Relaxed surfaces of IrB (P-6m2)

Miller indices refer to the conventional cell with roughly a = 3.0 Å, c = 2.7 Å. A slab's termination, or an adsorbate's site, needn't be the most stable one. Unless it was free, the lattice is the bulk crystal's, which may come from another functional.

A (11-21) slab (14 B and 14 Ir atoms), relaxed in r2SCAN:
28
Lattice="5.2543 0 0 0 6.1926 0 0 0 23.5763" pbc="T T F"
B 4.407 6.099 7.925
Ir 2.703 0.965 8.088
Ir 5.08 4.155 8.126
B 0.922 6.059 8.233
B 3.418 2.908 8.325
Ir 2.489 4.617 9.113
Ir 5.221 1.558 9.164
B 0.813 3.507 9.796
B 3.44 0.366 9.896
Ir 2.535 2.285 10.537
Ir 5.172 5.39 10.559
B 0.797 1.107 11.109
B 3.382 4.228 11.067
Ir 5.13 2.967 11.765
Ir 2.503 6.074 11.811
B 3.424 1.741 12.467
B 0.755 4.813 12.509
Ir 5.162 0.563 13.039
Ir 2.545 3.65 13.017
B 0.813 2.482 13.68
B 3.441 5.533 13.78
Ir 2.594 1.29 14.412
Ir 5.116 4.424 14.463
B 3.549 2.981 15.344
B 0.791 6.133 15.251
Ir 0.076 1.883 15.489
Ir 2.453 4.886 15.451
B 1.78 2.942 15.651

A (11-21) slab with N added as an adsorbate (28 B, 28 Ir and 1 N atoms), relaxed in r2SCAN with the first 30 atoms held:
57
Lattice="5.2543 6.1926 0 -5.2543 6.1926 0 0 0 23.5763" pbc="T T F"
B -0.847 6.099 6.675
B 4.407 6.099 6.675
Ir -2.552 7.158 6.838
Ir 2.703 7.158 6.838
Ir -0.174 4.155 6.876
Ir -0.174 10.348 6.876
B -4.333 6.059 6.983
B 0.922 6.059 6.983
B -1.836 2.908 7.075
B -1.836 9.1 7.075
Ir -0.033 1.558 7.914
Ir -2.765 4.617 7.863
Ir 2.489 4.617 7.863
Ir -0.033 7.751 7.914
B 0.813 3.507 8.546
B 0.813 9.7 8.546
B -1.814 6.558 8.646
B 3.44 6.558 8.646
Ir -0.082 5.39 9.309
Ir -2.719 8.477 9.287
Ir 2.535 8.477 9.287
Ir -0.082 11.583 9.309
B -1.872 4.228 9.817
B 3.382 4.228 9.817
B 0.797 1.107 9.859
B 0.797 7.299 9.859
Ir -0.124 2.967 10.515
Ir -0.124 9.159 10.515
Ir -2.751 6.074 10.561
Ir 2.503 6.074 10.561
B 0.777 4.8 11.241
B 3.428 7.938 11.215
B -1.85 7.943 11.261
B 0.765 11.006 11.254
Ir -0.096 0.564 11.781
Ir 2.542 3.648 11.814
Ir -2.7 3.651 11.758
Ir -0.078 6.737 11.782
B 0.813 8.692 12.431
B 0.865 2.437 12.498
B -1.8 5.528 12.538
B 3.478 5.491 12.56
Ir -0.106 4.37 13.166
Ir -2.671 7.402 13.196
Ir 2.624 7.489 13.153
Ir -0.043 10.62 13.191
B 0.881 6.098 13.864
B -4.365 6.128 13.969
B -1.72 2.947 14.177
Ir -2.731 4.826 14.234
Ir 2.5 4.994 14.238
Ir 0.082 8.024 14.224
Ir 0.034 1.834 14.264
B 1.755 9.117 14.427
B -1.789 8.754 14.656
B 1.407 2.756 15.24
N 2.621 3.311 15.527

A (11-21) slab with O added as an adsorbate (28 B, 28 Ir and 1 O atoms), relaxed in r2SCAN with the first 30 atoms held:
57
Lattice="5.2543 6.1926 0 -5.2543 6.1926 0 0 0 23.5763" pbc="T T F"
B -0.847 6.099 6.675
B 4.407 6.099 6.675
Ir -2.552 7.158 6.838
Ir 2.703 7.158 6.838
Ir -0.174 4.155 6.876
Ir -0.174 10.348 6.876
B -4.333 6.059 6.983
B 0.922 6.059 6.983
B -1.836 2.908 7.075
B -1.836 9.1 7.075
Ir -0.033 1.558 7.914
Ir -2.765 4.617 7.863
Ir 2.489 4.617 7.863
Ir -0.033 7.751 7.914
B 0.813 3.507 8.546
B 0.813 9.7 8.546
B -1.814 6.558 8.646
B 3.44 6.558 8.646
Ir -0.082 5.39 9.309
Ir -2.719 8.477 9.287
Ir 2.535 8.477 9.287
Ir -0.082 11.583 9.309
B -1.872 4.228 9.817
B 3.382 4.228 9.817
B 0.797 1.107 9.859
B 0.797 7.299 9.859
Ir -0.124 2.967 10.515
Ir -0.124 9.159 10.515
Ir -2.751 6.074 10.561
Ir 2.503 6.074 10.561
B -1.854 7.937 11.232
B 3.411 7.939 11.227
B 0.75 11.025 11.245
B 0.757 4.809 11.252
Ir -0.115 0.566 11.8
Ir -2.735 3.65 11.763
Ir 2.555 3.661 11.827
Ir -0.107 6.744 11.765
B 0.819 8.636 12.415
B 0.808 2.472 12.503
B -1.848 5.583 12.537
B 3.439 5.532 12.607
Ir -0.19 4.395 13.16
Ir -2.723 7.47 13.177
Ir 2.594 7.492 13.182
Ir -0.105 10.601 13.194
B -1.695 9.206 13.771
B 0.704 6.06 14.011
B -4.444 6.175 14.037
B -1.764 2.996 14.15
Ir -2.814 4.892 14.202
Ir 0.036 8.036 14.198
Ir -0.014 1.875 14.276
Ir 2.407 4.978 14.289
B 1.715 9.154 14.376
B 1.084 2.974 15.464
O 1.88 3.762 16.035

A (11-21) slab with O added as an adsorbate (28 B, 28 Ir and 1 O atoms), relaxed in r2SCAN with the first 30 atoms held:
57
Lattice="5.2543 6.1926 0 -5.2543 6.1926 0 0 0 23.5763" pbc="T T F"
B -0.847 6.099 6.675
B 4.407 6.099 6.675
Ir -2.552 7.158 6.838
Ir 2.703 7.158 6.838
Ir -0.174 4.155 6.876
Ir -0.174 10.348 6.876
B -4.333 6.059 6.983
B 0.922 6.059 6.983
B -1.836 2.908 7.075
B -1.836 9.1 7.075
Ir -0.033 1.558 7.914
Ir -2.765 4.617 7.863
Ir 2.489 4.617 7.863
Ir -0.033 7.751 7.914
B 0.813 3.507 8.546
B 0.813 9.7 8.546
B -1.814 6.558 8.646
B 3.44 6.558 8.646
Ir -0.082 5.39 9.309
Ir -2.719 8.477 9.287
Ir 2.535 8.477 9.287
Ir -0.082 11.583 9.309
B -1.872 4.228 9.817
B 3.382 4.228 9.817
B 0.797 1.107 9.859
B 0.797 7.299 9.859
Ir -0.124 2.967 10.515
Ir -0.124 9.159 10.515
Ir -2.751 6.074 10.561
Ir 2.503 6.074 10.561
B 0.772 4.81 11.24
B 3.426 7.942 11.212
B -1.843 7.941 11.25
B 0.755 11.006 11.263
Ir -0.097 0.565 11.786
Ir 2.539 3.647 11.806
Ir -2.712 3.653 11.76
Ir -0.081 6.75 11.79
B 0.818 8.68 12.442
B 0.854 2.455 12.489
B -1.803 5.548 12.524
B 3.473 5.491 12.53
Ir -0.117 4.381 13.168
Ir -2.677 7.439 13.195
Ir 2.658 7.502 13.158
Ir -0.078 10.613 13.214
B 0.847 6.088 13.938
B -4.401 6.109 14.015
B -1.686 2.983 14.142
Ir -2.743 4.852 14.212
Ir 2.503 5.012 14.209
Ir 0.059 1.827 14.278
Ir 0.134 8.034 14.259
B 1.809 9.114 14.443
B -1.754 8.783 14.503
B 1.477 2.596 15.258
O 2.656 3.161 15.569

A (11-21) slab (28 B and 28 Ir atoms), relaxed in r2SCAN with the first 30 atoms held:
56
Lattice="5.2543 6.1926 0 -5.2543 6.1926 0 0 0 23.5763" pbc="T T F"
B -0.847 6.099 6.675
B 4.407 6.099 6.675
Ir -2.552 7.158 6.838
Ir 2.703 7.158 6.838
Ir -0.174 4.155 6.876
Ir -0.174 10.348 6.876
B -4.333 6.059 6.983
B 0.922 6.059 6.983
B -1.836 2.908 7.075
B -1.836 9.1 7.075
Ir -0.033 1.558 7.914
Ir -2.765 4.617 7.863
Ir 2.489 4.617 7.863
Ir -0.033 7.751 7.914
B 0.813 3.507 8.546
B 0.813 9.7 8.546
B -1.814 6.558 8.646
B 3.44 6.558 8.646
Ir -0.082 5.39 9.309
Ir -2.719 8.477 9.287
Ir 2.535 8.477 9.287
Ir -0.082 11.583 9.309
B -1.872 4.228 9.817
B 3.382 4.228 9.817
B 0.797 1.107 9.859
B 0.797 7.299 9.859
Ir -0.124 2.967 10.515
Ir -0.124 9.159 10.515
Ir -2.751 6.074 10.561
Ir 2.503 6.074 10.561
B -1.832 7.935 11.219
B 3.422 7.935 11.22
B 0.755 4.813 11.258
B 0.755 11.006 11.258
Ir -0.091 0.563 11.788
Ir -2.711 3.652 11.77
Ir 2.544 3.652 11.77
Ir -0.091 6.755 11.788
B 0.812 2.481 12.43
B 0.812 8.673 12.43
B -1.814 5.537 12.529
B 3.441 5.538 12.529
Ir -0.138 4.427 13.211
Ir -2.663 7.484 13.166
Ir 2.592 7.484 13.167
Ir -0.138 10.619 13.212
B -4.458 6.14 13.987
B 0.795 6.139 13.99
B -1.709 2.983 14.102
B -1.709 9.176 14.1
Ir 0.074 1.889 14.24
Ir -2.799 4.888 14.201
Ir 2.454 4.888 14.201
Ir 0.073 8.08 14.239
B 1.776 2.946 14.411
B 1.775 9.14 14.408
